Relaxed structures: Ru2Si on Si(110), with segregated In

The contact is strained to fit the semiconductor's face, in one or more orientations, and the learned potential PET-MAD chose the terminations. DFT then relaxed each cell, with the semiconductor's middle held.

A periodic cell with two interfaces (In2Ru42Si75), relaxed in r2SCAN:
119
Lattice="3.8464 5.4397 0 -3.8464 5.4397 0 -0.1798 0.6985 45.7617" pbc="T T T"
Si -1.923 2.72 0
Si 1.923 2.72 0
Si 0 4.08 0
Si 0 9.519 0
Si 0 5.44 1.923
Si -1.923 6.8 1.923
Si 1.923 6.8 1.923
Si 0 10.879 1.923
Si 0 4.08 3.846
Si -1.923 8.159 3.846
Si 1.923 8.159 3.846
Si 0 9.519 3.846
Si 1.895 6.792 5.687
Si 0.014 5.396 5.798
Si -1.908 6.769 5.811
Si -0.027 10.905 5.775
Si -1.958 2.861 7.443
Si 0.063 3.986 7.744
Si -0.056 9.572 7.719
Si -1.846 8.032 7.816
In 1.345 6.619 9.222
Si -0.132 10.453 9.944
Si -1.218 6.928 9.991
Si -0.153 4.397 10.079
Si 0.195 1.919 10.247
Ru -2.066 5.15 11.405
Ru 1.764 5.303 11.476
Si 1.796 2.992 11.649
Si 1.758 8.183 11.694
Ru -0.239 7.095 12.465
Ru -0.116 1.709 12.618
Si -0.159 4.564 12.788
Si -0.161 10.085 12.776
Ru -2.128 3.592 13.911
Ru 1.788 3.584 13.936
Si 1.74 6.445 13.885
Si -2.079 6.429 13.973
Ru -0.158 5.509 14.954
Ru 3.667 5.539 15
Si -0.164 3.169 15.513
Si -0.164 8.649 15.555
Ru -2.073 7.274 16.205
Ru 1.744 7.27 16.176
Ru -2.081 4.526 16.757
Ru 1.751 4.534 16.765
Si -0.164 5.812 17.503
Si 3.68 5.789 17.526
Ru -0.168 2.788 17.91
Ru -0.165 8.246 17.929
Ru -2.084 6.416 18.772
Ru 1.756 6.431 18.776
Si -2.083 3.495 19.12
Si 1.752 3.47 19.13
Ru -0.161 4.726 19.913
Ru -0.17 10.164 19.919
Ru -0.151 1.995 20.507
Ru -0.178 7.433 20.516
Si -2.087 6.157 21.291
Si 1.76 6.223 21.311
Ru -2.087 3.696 21.62
Ru 1.758 3.74 21.623
Ru -0.158 5.503 22.525
Ru -0.168 10.952 22.526
Si -0.17 3.032 22.853
Si -0.159 8.485 22.856
Ru -2.086 7.239 23.612
Ru 1.757 7.225 23.681
Ru -2.086 4.507 24.213
Ru 1.759 4.506 24.237
Si -0.14 5.754 25.023
Si 3.659 5.752 25.023
Ru -0.154 2.81 25.373
Ru -0.174 8.25 25.374
Ru -2.087 6.424 26.172
Ru 1.759 6.448 26.305
Si -2.087 3.483 26.578
Si 1.759 3.443 26.656
Ru -0.166 4.71 27.397
Ru -0.163 10.149 27.397
Ru -0.102 1.965 27.935
Ru -0.226 7.406 27.935
Si -2.087 5.951 28.514
Si 1.759 6.28 28.862
Ru -2.088 3.574 29.1
Ru 1.759 3.872 29.211
Si -0.122 2.772 30.18
Ru -0.368 5.618 30.232
Si -0.208 8.211 30.18
Ru 0.039 11.058 30.232
Si -2.087 4.34 31.331
Si 1.759 4.829 31.352
Ru 1.758 7.255 31.377
Ru -2.089 7.889 31.714
Si -0.061 1.053 32.485
Si -0.27 6.493 32.484
Si 1.754 3.414 33.923
In 1.754 8.616 33.881
Si -0.095 4.957 34.251
Si -0.244 10.397 34.252
Si -2.095 7.59 36.034
Si -0.136 0.722 36.229
Si -0.209 6.161 36.228
Si 1.75 7.441 36.208
Si 1.749 3.451 38.013
Si -2.098 3.41 38.082
Si -0.196 4.78 38.109
Si -0.154 10.22 38.11
Si -0.169 0.708 40.008
Si -0.184 6.147 40.008
Si -2.099 7.523 39.96
Si 1.746 7.495 39.997
Si -2.103 3.418 41.915
Si 1.743 3.418 41.915
Si -0.18 4.778 41.915
Si -0.18 10.218 41.915
Si -0.18 0.698 43.838
Si -0.18 6.138 43.838
Si -2.103 7.498 43.838
Si 1.743 7.498 43.838

A periodic cell with two interfaces (In2Ru51Si107), relaxed in r2SCAN:
160
Lattice="3.8464 5.4397 0 -7.6929 5.4397 0 3.8639 -1.1958 41.5984" pbc="T T T"
Si -1.923 2.72 0
Si 1.923 2.72 0
Si -3.846 4.08 0
Si 0 4.08 0
Si -1.923 8.159 0
Si -3.846 9.519 0
Si -3.846 5.44 1.923
Si 0 5.44 1.923
Si 3.846 5.44 1.923
Si -5.77 6.8 1.923
Si -1.923 6.8 1.923
Si 1.923 6.8 1.923
Si -1.923 2.72 3.846
Si 1.923 2.72 3.846
Si -3.846 4.08 3.846
Si 0 4.08 3.846
Si -1.923 8.159 3.846
Si -3.846 9.519 3.846
Si -0.005 5.456 5.713
Si -1.946 6.77 5.719
Si -3.87 5.418 5.797
Si 3.861 5.463 5.753
Si -5.751 6.825 5.837
Si 1.922 6.801 5.79
Si -0.003 4.038 7.536
Si -1.992 8.13 7.602
Si -1.918 2.707 7.738
Si -3.884 3.99 7.704
Si -3.824 9.583 7.68
Si 1.949 2.771 7.791
Si -2.051 6.538 9.312
Si 0.242 0.184 9.491
Si 0.041 5.295 9.454
Si 1.96 6.7 9.657
Si -3.926 5.003 9.844
Si 1.63 2.288 10.117
In -0.712 7.919 11.058
Si -1.516 3.265 11.254
Ru -5.706 5.694 11.303
Ru 0.62 4.051 11.407
Si 2.992 4.919 11.396
Si -3.344 6.758 11.382
Ru -3.249 4.507 12.191
Ru 1.491 6.705 12.187
Ru 2.901 2.783 12.364
Si 0.482 1.934 12.536
Si -0.916 5.487 12.593
Si -2.549 9.165 12.614
Ru 3.857 5.342 13.633
Ru -2.443 7.016 13.631
Si 1.536 4.426 13.721
Si -4.8 6.167 13.693
Ru -1.074 3.393 13.782
Si 0.359 8.079 13.87
Ru 0.061 5.926 14.731
Ru -1.288 9.519 14.666
Ru 1.378 2.252 14.758
Si -2.103 5.118 15.311
Si -3.482 8.723 15.262
Si -0.819 1.509 15.383
Ru -2.781 2.883 16.037
Ru 2.345 4.663 15.975
Ru -4.054 6.423 15.97
Ru -0.234 3.751 16.537
Ru -1.548 7.38 16.517
Ru 1.036 0.126 16.555
Si -4.81 4.181 17.227
Si 1.595 2.367 17.311
Si 0.291 5.992 17.285
Ru 3.891 3.162 17.674
Ru -2.482 4.984 17.712
Ru 2.599 6.801 17.717
Ru 1.536 4.407 18.595
Ru -4.831 6.188 18.561
Ru 0.227 8.021 18.562
Si -1.218 3.389 18.93
Si 3.895 5.21 18.905
Si -2.472 7.045 18.899
Ru 0.608 1.981 19.709
Ru -0.688 5.632 19.697
Ru -1.987 9.273 19.673
Ru 3.155 2.903 20.267
Ru -3.243 4.694 20.272
Ru 1.859 6.576 20.313
Si -0.031 7.916 21.047
Si 2.62 0.675 21.056
Si 1.475 4.354 21.153
Ru -0.898 3.484 21.401
Ru 4.082 5.287 21.419
Ru -2.344 7.121 21.386
Ru 1.378 2.272 22.334
Ru 0.043 5.885 22.288
Ru -1.25 9.541 22.264
Si -2.256 5.078 22.589
Si 4.156 3.271 22.729
Si 2.908 6.893 22.723
Ru -2.778 2.879 23.359
Ru 2.341 4.657 23.537
Ru -4.053 6.421 23.505
Ru -0.198 3.746 24.039
Ru -1.466 7.348 24.047
Ru 4.91 5.567 24.065
Si 0.51 6.06 24.608
Si -0.823 9.639 24.562
Si 1.744 2.376 24.731
Ru 3.927 3.086 25.291
Ru 2.61 6.947 25.269
Si -2.65 6.177 25.668
Ru -2.847 3.757 26.037
Si 4.09 5.353 26.241
Ru 1.551 4.464 26.26
Ru 2.802 0.415 26.387
Si -0.559 3.462 26.435
Si -0.98 7.79 26.378
Si 1.182 6.894 27.212
Si 2.695 2.657 27.358
Ru -0.796 5.595 27.567
Ru 0.6 1.854 27.708
Ru -2.845 7.451 27.875
Si 5.906 4.235 28.138
Si -3.245 5.025 28.067
Ru 3.578 4.724 28.465
Ru -1.838 3.102 28.628
Si 1.074 4.436 28.612
Si -1.311 6.703 29.652
Si 2.369 6.447 29.76
Si -0.005 8.682 29.826
Si 1.002 0.778 29.882
Si 0.004 2.942 30.099
In 3.775 2.597 30.233
Si -1.832 5.673 31.807
Si -3.792 4.331 31.901
Si 1.904 0.124 31.978
Si 1.957 5.626 31.974
Si 0.054 4.251 32.053
Si 3.809 4.199 32.227
Si -1.86 6.978 33.818
Si 0.033 8.392 33.844
Si 1.917 1.511 33.91
Si 1.934 7.002 33.88
Si 0.024 2.892 33.95
Si 3.863 2.813 34.051
Si 1.94 0.148 35.83
Si -3.811 4.253 35.811
Si 0.019 4.259 35.849
Si -1.887 5.631 35.786
Si 1.936 5.625 35.81
Si 3.855 4.251 35.879
Si 1.941 1.524 37.752
Si 0.018 2.884 37.752
Si 3.864 2.884 37.752
Si -1.906 6.964 37.752
Si 1.941 6.964 37.752
Si 0.018 8.324 37.752
Si 1.941 0.164 39.675
Si -3.829 4.244 39.675
Si 0.018 4.244 39.675
Si 3.864 4.244 39.675
Si -1.906 5.604 39.675
Si 1.941 5.604 39.675

A periodic cell with two interfaces (In4Ru84Si148), relaxed in r2SCAN:
236
Lattice="3.8464 5.4397 0 -11.5393 5.4397 0 4.4757 -3.3506 45.4404" pbc="T T T"
Si -5.77 2.72 0
Si -1.923 2.72 0
Si 1.923 2.72 0
Si -7.693 4.08 0
Si -3.846 4.08 0
Si 0 4.08 0
Si -5.77 8.159 0
Si -7.693 9.519 0
Si 0 0 1.923
Si -1.923 1.36 1.923
Si -7.693 5.44 1.923
Si -3.846 5.44 1.923
Si 0 5.44 1.923
Si -9.616 6.8 1.923
Si -5.77 6.8 1.923
Si -1.923 6.8 1.923
Si -5.77 2.72 3.846
Si -1.923 2.72 3.846
Si 1.923 2.72 3.846
Si -7.693 4.08 3.846
Si -3.846 4.08 3.846
Si 0 4.08 3.846
Si -5.77 8.159 3.846
Si -7.693 9.519 3.846
Si -3.869 5.456 5.736
Si 0.024 5.5 5.677
Si -9.606 6.734 5.722
Si -1.945 6.784 5.74
Si -0.014 -0.03 5.831
Si -1.89 1.403 5.83
Si -7.671 5.411 5.842
Si -5.777 6.829 5.775
Si 0.049 4.066 7.483
Si -5.777 2.72 7.62
Si 1.909 2.65 7.597
Si -3.883 4.083 7.616
Si -5.734 8.226 7.67
Si -1.917 2.845 7.844
Si 3.802 4.024 7.781
Si -7.649 4.139 7.884
In 1.157 5.705 9.094
Si 1.846 1.21 9.43
Si -5.763 6.85 9.565
Si -4.152 5.136 9.671
Si 3.918 5.128 9.901
Si -7.677 5.545 9.905
In -2.007 7.028 9.912
Si -1.649 2.894 10.345
Ru -1.669 0.778 11.426
Si -5.201 3.969 11.421
Ru -2.464 4.864 11.388
Si -6.264 8.167 11.424
Si 0.883 1.559 11.467
Si -0.15 5.447 11.575
Ru 4.339 4.672 12.228
Ru -6.503 5.919 12.161
Si -3.001 2.569 12.494
Ru -0.393 3.221 12.466
Si 1.938 3.899 12.548
Si -8.719 5.141 12.535
Si -3.9 6.55 12.625
Ru -1.49 7.343 12.591
Ru -4.331 4.39 13.626
Ru -5.236 8.344 13.56
Ru 1.573 1.567 13.735
Si -7.602 7.559 13.719
Si -0.861 0.869 13.753
Si -6.693 3.495 13.771
Si -1.876 4.946 13.778
Ru 0.602 5.654 13.785
Ru -2.13 2.724 14.744
Ru 2.853 4.06 14.724
Ru -7.814 5.36 14.735
Ru -3.098 6.762 14.867
Si -4.42 2.031 15.039
Si 1.412 -0.645 15.12
Si 0.467 3.447 15.058
Si -5.365 6.079 15.137
Ru -6.77 7.856 15.937
Ru -0.092 1.156 15.968
Ru -5.828 3.789 15.973
Ru -1.042 5.175 15.983
Ru 2.344 1.745 16.452
Ru -3.425 4.434 16.51
Ru 1.39 5.784 16.487
Ru -4.401 8.572 16.489
Si -7.781 5.42 17.349
Si -1.998 2.66 17.356
Si 2.79 4.022 17.356
Si -2.966 6.764 17.404
Ru 1.236 -0.723 17.547
Ru -4.499 1.968 17.549
Ru 0.304 3.348 17.554
Ru -5.459 6.061 17.573
Ru -0.837 0.843 18.616
Ru 3.972 2.205 18.588
Ru -6.615 3.569 18.596
Ru -1.8 4.918 18.621
Si 1.474 1.496 18.702
Si -4.308 4.205 18.733
Si 0.509 5.566 18.723
Si -5.272 8.311 18.715
Ru -2.879 2.427 19.648
Ru -8.65 5.155 19.64
Ru 1.934 3.775 19.654
Ru -3.846 6.518 19.665
Ru -0.49 3.126 20.191
Ru 4.32 4.484 20.197
Ru -6.261 5.841 20.192
Ru -1.452 7.211 20.188
Si -0.974 0.819 21.11
Si 3.836 2.177 21.102
Si -6.74 3.532 21.112
Si -1.933 4.904 21.118
Ru 1.54 1.515 21.211
Ru -4.225 4.239 21.221
Ru 0.58 5.598 21.21
Ru -5.193 8.316 21.215
Ru -2.115 2.668 22.321
Ru 2.697 4.027 22.32
Ru -7.887 5.386 22.311
Ru -3.079 6.748 22.328
Si 1.363 -0.716 22.43
Si -4.41 2.01 22.419
Si 0.399 3.376 22.415
Si -5.372 6.083 22.421
Ru -0.079 1.066 23.333
Ru 4.724 2.415 23.345
Ru -1.045 5.147 23.347
Ru -5.856 3.783 23.352
Ru 2.314 1.753 23.88
Ru -3.464 4.469 23.896
Ru 1.353 5.828 23.881
Ru -4.427 8.565 23.879
Si -2.025 2.688 24.814
Si 2.781 4.035 24.817
Si -7.797 5.415 24.805
Si -2.993 6.771 24.812
Ru 1.228 -0.735 24.925
Ru -4.536 1.987 24.917
Ru 0.279 3.348 24.911
Ru -5.492 6.068 24.918
Ru -0.857 0.84 25.964
Ru 3.945 2.189 26.007
Ru -6.658 3.55 25.993
Ru -1.837 4.917 25.984
Si 1.447 1.52 26.155
Si -4.349 4.223 26.193
Si 0.473 5.586 26.162
Si -5.297 8.314 26.158
Ru 2.859 -0.247 27.036
Ru -2.907 2.435 27.041
Ru 1.905 3.824 27.045
Ru -3.87 6.534 27.041
Ru -0.494 3.106 27.522
Ru -1.47 7.174 27.55
Ru 4.318 4.424 27.573
Ru -6.253 5.751 27.553
Si -1.007 0.78 28.389
Si 3.835 2.13 28.525
Si -1.907 4.837 28.493
Si -6.706 3.483 28.56
Ru 1.466 1.508 28.722
Ru 6.343 2.863 28.724
Ru 0.51 5.567 28.726
Ru -4.216 4.184 28.763
Si -5.457 6.078 29.729
Si 1.273 -0.747 29.826
Ru 3.621 -0.061 29.775
Si -4.491 1.965 29.76
Ru -2.015 2.544 29.78
Si 0.315 3.368 29.782
Ru 2.67 4.093 29.839
Ru -3.03 6.599 29.821
Si 2.346 1.809 30.908
Si -2.422 0.39 30.96
Ru 4.673 2.445 31.026
Ru -5.958 3.617 31.013
Si -3.337 4.379 31.024
Si -4.39 8.347 30.975
Ru -0.981 4.968 31.135
Ru 0.09 1.058 31.212
Si 4.376 -0.038 32.003
Ru -3.7 2.159 32.044
Si 3.502 4.254 32.066
Ru -4.824 6.039 32.05
Si -2.237 6.934 32.098
Si -1.362 2.786 32.156
Si -4.683 3.995 33.322
Si 0.451 0.94 33.613
In 5.07 1.966 33.634
Si -1.248 4.776 33.751
Si -3.238 0.752 33.932
In 2.698 -0.308 33.996
Si -3.264 6.026 33.977
Si 2.552 4.863 34.081
Si -5.137 3.419 35.643
Si 0.614 2.106 35.716
Si -1.307 3.436 35.75
Si -3.195 7.461 35.842
Si -3.218 2.064 35.865
Si 2.501 3.485 35.941
Si 2.628 -2 35.962
Si 4.444 2.215 36.045
Si -5.116 4.771 37.631
Si 0.625 0.734 37.674
Si -1.282 4.79 37.704
Si 2.568 -0.597 37.82
Si -3.235 0.749 37.794
Si 4.516 0.691 37.798
Si 2.526 4.846 37.815
Si -3.199 6.14 37.762
Si 0.63 2.078 39.637
Si -5.144 3.464 39.629
Si 2.562 -1.996 39.697
Si -3.229 2.106 39.692
Si 4.488 2.09 39.684
Si -1.289 3.448 39.651
Si 2.554 3.442 39.687
Si -3.21 7.519 39.67
Si 2.552 -0.631 41.594
Si -3.217 0.729 41.594
Si 0.629 0.729 41.594
Si 4.476 0.729 41.594
Si -5.14 4.809 41.594
Si -1.294 4.809 41.594
Si 2.552 4.809 41.594
Si -3.217 6.169 41.594
Si 2.552 -1.991 43.517
Si -3.217 2.089 43.517
Si 0.629 2.089 43.517
Si 4.476 2.089 43.517
Si -5.14 3.449 43.517
Si -1.294 3.449 43.517
Si 2.552 3.449 43.517
Si -3.217 7.529 43.517
